Relaxed crystal structures

RbFe2P2 (I4/mmm), relaxed in revTPSS:
{"group": "I4/mmm", "cell": {"a": 3.628, "c": 14.002}, "sites": [["Rb", "2a", 0, 0, 0], ["Fe", "4d", 0, 0.5, 0.25], ["P", "4e", 0, 0, 0.3389]]}
